Relaxed structures from a DFT study of S on O's site next to interstitial Na in SiO2 (P3221)

They can include metastable forms, forms that only their symmetry keeps from distorting, and reference structures, such as a clean host or a free molecule. Many lattices were held, and may come from another functional. Learned potentials proposed many of the starting structures, and made any amorphous part.

A supercell with the defect (1 Na, 95 O, 1 S and 48 Si atoms, charge -1), relaxed in r2SCAN:
145
Lattice="-12.2981 4.2602 0 -2.4596 -12.7805 0 7.3788 4.2602 10.8321" pbc="T T T"
Si -8.534 -6.216 0.062
Si -8.48 2.302 0.131
O -4.584 -2.565 0.285
O -2.025 -6.165 0.49
O -4.621 -10.196 0.643
O -9.507 -1.781 0.588
O -12.012 -6.001 0.671
O -7.099 -6.01 0.748
O -12.063 2.475 0.656
Na -3.912 -0.439 0.808
O -7.106 2.716 0.872
Si -3.558 -3.731 0.962
O -2.168 -2.816 1.031
O -2.181 -11.036 1.101
O -7.097 -2.639 1.109
O -4.651 1.819 1.124
O -9.564 -6.746 1.188
O -4.576 -6.674 1.191
O -11.897 -2.585 1.195
O -9.579 1.789 1.193
Si -1.119 -6.618 1.712
Si -3.619 -10.776 1.785
Si -11.02 -6.511 1.835
Si -8.535 -2.311 1.766
Si -11.049 2 1.826
Si -6.026 -6.528 1.854
Si -6.055 2.062 1.911
O -1.743 0.614 2.345
O -6.543 -7.956 2.445
O -1.634 -7.989 2.392
O -6.629 0.65 2.42
O -11.553 -7.898 2.463
O -4.094 -3.905 2.49
O -9.094 -3.657 2.454
O 0.756 -3.648 2.477
O -1.09 -5.504 2.889
O -8.433 -1.165 2.896
O -3.517 -9.685 2.97
O -10.947 -5.413 3.021
O 1.308 -1.11 2.955
O -6.045 -5.498 3.112
O -5.846 3.047 3.163
S -4.097 -1.095 3.253
Si -2.593 -8.512 3.571
Si -10.008 -4.258 3.643
Si -0.251 -4.312 3.562
Si -7.544 -0.01 3.584
Si -10.042 4.268 3.621
Si -7.439 -8.475 3.688
Si -5.068 -4.326 3.678
Si -2.583 0.115 3.687
O -1.33 -3.231 4.081
O -8.448 -7.331 4.223
O -3.514 -7.341 4.197
O -8.499 1.153 4.175
O -6.02 -3.174 4.301
O -10.935 -3.11 4.29
O 1.335 1.159 4.273
O -3.041 1.516 4.378
O -1.474 -0.575 4.688
O -1.676 -9.091 4.771
O -9.063 -4.858 4.813
O 0.659 -4.903 4.776
O -6.714 -0.628 4.816
O -9.104 3.631 4.775
O -4.145 -4.881 4.894
O -4.058 3.854 4.935
Si -1.216 -2.073 5.207
Si -8.537 -6.255 5.428
Si -3.588 -6.29 5.426
Si 1.276 -6.236 5.436
Si -6.087 -1.997 5.415
Si -8.54 2.239 5.374
Si 1.281 2.303 5.414
O 0.336 -2.176 5.642
Si -3.479 2.476 5.565
O -7.077 2.48 6
O 2.754 2.537 6.026
O -7.091 -6.055 6.111
O -2.131 -6.109 6.094
O -9.568 -1.705 6.08
O -4.708 -1.741 6.202
O -2.173 2.826 6.44
O 2.778 -2.555 6.544
O -2.167 -2.446 6.468
O -4.599 1.786 6.511
O -4.585 -6.828 6.575
O -7.119 -2.497 6.571
O 0.282 1.858 6.596
O -7.109 5.998 6.563
O 0.337 -6.75 6.652
Si 1.236 -2.311 6.957
Si -6.032 -6.56 7.222
Si -3.585 -2.264 7.216
Si -8.535 -2.168 7.244
Si -6.059 1.998 7.166
Si 3.735 2.027 7.203
Si -1.125 -6.518 7.284
Si -1.101 2.09 7.389
O 1.042 -0.897 7.697
O -4.031 -3.676 7.871
O 0.764 -3.558 7.859
O -6.566 0.639 7.852
O -1.662 0.662 7.883
O 3.15 0.704 7.897
O -4.024 4.824 7.885
O -1.559 -7.894 8.008
O 3.28 -7.81 7.953
O -5.996 3.152 8.3
O 3.834 3.2 8.317
O -5.941 -5.423 8.37
O -1.099 -5.337 8.392
O 3.821 -5.296 8.389
O -3.445 -1.19 8.417
Si 1.966 -0.059 8.712
O -0.896 3.077 8.653
Si 2.314 -8.489 9.028
Si -5.002 -4.279 9.012
Si -0.168 -4.172 9.012
Si -2.576 0.007 9.04
Si -5.041 4.241 8.99
Si -7.526 0.109 9.06
Si 0.075 4.222 9.224
O 0.961 1.024 9.405
O -5.947 5.466 9.517
O -3.559 1.146 9.626
O -5.935 -3.135 9.659
O -1.09 -3.046 9.694
O 3.909 -3.008 9.725
O 1.364 -7.386 9.758
O 2.569 -1.061 9.766
O -0.811 5.345 9.947
O -6.562 -0.624 10.144
O -4.086 -4.922 10.176
O 0.788 -4.808 10.152
O -4.193 3.616 10.22
O -1.661 -0.559 10.255
O 1.104 3.518 10.284
O 5.546 3.566 10.267
Si 1.259 1.938 10.7
Si 1.31 -6.153 10.828
Si -6.066 -1.993 10.803
Si 3.73 -1.703 10.817
Si -3.608 2.233 10.821
Si 6.187 2.162 10.809
